Relaxed structures from a DFT study of atomic Al adsorbed on Ru(10-15)

They can include metastable forms and reference structures, such as a clean host or a free molecule. Learned potentials proposed many of the starting structures, and made any amorphous part.

A slab (AlRu80), relaxed in rev-vdW-DF2 with the first 40 atoms held:
81
Lattice="12.5651 0 0 -1.1695 10.7792 0 0 0 20" pbc="T T F"
Ru 6.883 0.747 6
Ru 6.591 3.442 6
Ru 6.299 6.136 6
Ru 6.006 8.831 6
Ru 0.308 0.034 6.134
Ru 0.016 2.728 6.134
Ru -0.276 5.423 6.134
Ru -0.569 8.118 6.134
Ru 4.544 1.856 6.803
Ru 4.252 4.551 6.803
Ru 3.96 7.246 6.803
Ru 3.667 9.941 6.803
Ru 10.535 1.143 6.937
Ru 10.242 3.838 6.937
Ru 9.95 6.533 6.937
Ru 9.657 9.227 6.937
Ru 2.498 0.271 7.607
Ru 2.205 2.966 7.607
Ru 1.913 5.661 7.607
Ru 1.621 8.355 7.607
Ru 8.196 2.252 7.741
Ru 7.903 4.947 7.741
Ru 7.611 7.642 7.741
Ru 7.318 10.337 7.741
Ru 0.159 1.381 8.411
Ru -0.134 4.075 8.411
Ru -0.426 6.77 8.411
Ru -0.718 9.465 8.411
Ru 6.149 0.667 8.544
Ru 5.857 3.362 8.544
Ru 5.564 6.057 8.544
Ru 5.272 8.752 8.544
Ru 10.385 2.49 9.214
Ru 10.092 5.185 9.214
Ru 9.8 7.88 9.214
Ru 9.508 10.574 9.214
Ru 3.81 1.777 9.348
Ru 3.518 4.471 9.348
Ru 3.225 7.166 9.348
Ru 2.933 9.861 9.348
Ru 8.327 0.915 9.999
Ru 8.053 3.601 10.007
Ru 7.745 6.282 9.999
Ru 7.46 8.989 10.014
Ru 1.766 0.192 10.12
Ru 1.475 2.888 10.111
Ru 1.183 5.579 10.111
Ru 0.889 8.275 10.121
Ru 5.999 2.019 10.804
Ru 5.707 4.706 10.805
Ru 5.417 7.407 10.801
Ru 5.125 10.099 10.8
Ru 11.97 1.294 10.94
Ru 11.674 3.993 10.935
Ru 11.383 6.693 10.94
Ru 11.091 9.383 10.955
Ru 3.634 3.122 11.647
Ru 3.341 5.815 11.649
Ru 3.05 8.512 11.647
Ru 3.925 0.424 11.652
Ru 9.625 2.411 11.734
Ru 9.334 5.099 11.733
Ru 9.054 7.752 11.7
Ru 8.752 10.539 11.7
Ru 1.585 1.542 12.324
Ru 1.275 4.229 12.322
Ru 1.002 6.914 12.325
Ru 0.695 9.619 12.336
Ru 7.54 0.828 12.476
Ru 7.26 3.516 12.475
Ru 6.956 6.202 12.476
Ru 6.669 8.905 12.539
Ru 11.886 2.658 13.088
Ru 11.595 5.342 13.088
Ru 11.304 8.041 13.116
Ru 11.011 10.739 13.116
Ru 5.312 1.944 13.236
Ru 5.022 4.633 13.237
Ru 4.729 7.323 13.236
Ru 4.436 10.032 13.236
Al 9.018 9.157 13.814

A slab (AlRu80), relaxed in rev-vdW-DF2 with the first 40 atoms held:
81
Lattice="12.5651 0 0 -1.1695 10.7792 0 0 0 20" pbc="T T F"
Ru 6.883 0.747 6
Ru 6.591 3.442 6
Ru 6.299 6.136 6
Ru 6.006 8.831 6
Ru 0.308 0.034 6.134
Ru 0.016 2.728 6.134
Ru -0.276 5.423 6.134
Ru -0.569 8.118 6.134
Ru 4.544 1.856 6.803
Ru 4.252 4.551 6.803
Ru 3.96 7.246 6.803
Ru 3.667 9.941 6.803
Ru 10.535 1.143 6.937
Ru 10.242 3.838 6.937
Ru 9.95 6.533 6.937
Ru 9.657 9.227 6.937
Ru 2.498 0.271 7.607
Ru 2.205 2.966 7.607
Ru 1.913 5.661 7.607
Ru 1.621 8.355 7.607
Ru 8.196 2.252 7.741
Ru 7.903 4.947 7.741
Ru 7.611 7.642 7.741
Ru 7.318 10.337 7.741
Ru 0.159 1.381 8.411
Ru -0.134 4.075 8.411
Ru -0.426 6.77 8.411
Ru -0.718 9.465 8.411
Ru 6.149 0.667 8.544
Ru 5.857 3.362 8.544
Ru 5.564 6.057 8.544
Ru 5.272 8.752 8.544
Ru 10.385 2.49 9.214
Ru 10.092 5.185 9.214
Ru 9.8 7.88 9.214
Ru 9.508 10.574 9.214
Ru 3.81 1.777 9.348
Ru 3.518 4.471 9.348
Ru 3.225 7.166 9.348
Ru 2.933 9.861 9.348
Ru 8.344 0.905 10.009
Ru 8.06 3.603 10.006
Ru 7.76 6.294 10.019
Ru 7.474 8.991 10.005
Ru 1.769 0.191 10.118
Ru 1.477 2.882 10.115
Ru 1.175 5.581 10.12
Ru 0.891 8.28 10.115
Ru 6.002 2.019 10.795
Ru 5.703 4.701 10.799
Ru 5.409 7.412 10.799
Ru 5.125 10.096 10.795
Ru 11.966 1.3 10.935
Ru 11.67 3.996 10.934
Ru 11.381 6.685 10.931
Ru 11.088 9.382 10.935
Ru 3.927 0.426 11.647
Ru 3.627 3.121 11.648
Ru 3.371 5.819 11.551
Ru 3.043 8.509 11.647
Ru 9.624 2.404 11.746
Ru 9.037 7.802 11.748
Ru 8.751 10.492 11.743
Ru 9.332 5.101 11.757
Ru 1.576 1.533 12.327
Ru 0.698 9.62 12.327
Ru 1.277 4.195 12.364
Ru 0.979 6.956 12.367
Ru 7.543 0.821 12.47
Ru 7.272 3.515 12.468
Ru 6.947 6.207 12.486
Ru 6.686 8.908 12.468
Ru 11.882 2.649 13.083
Ru 11.56 5.345 13.089
Ru 11.295 8.046 13.08
Ru 11.014 10.739 13.081
Ru 5.317 1.946 13.227
Ru 4.442 10.02 13.228
Ru 5.011 4.62 13.263
Ru 4.715 7.342 13.263
Al 2.671 5.74 13.959
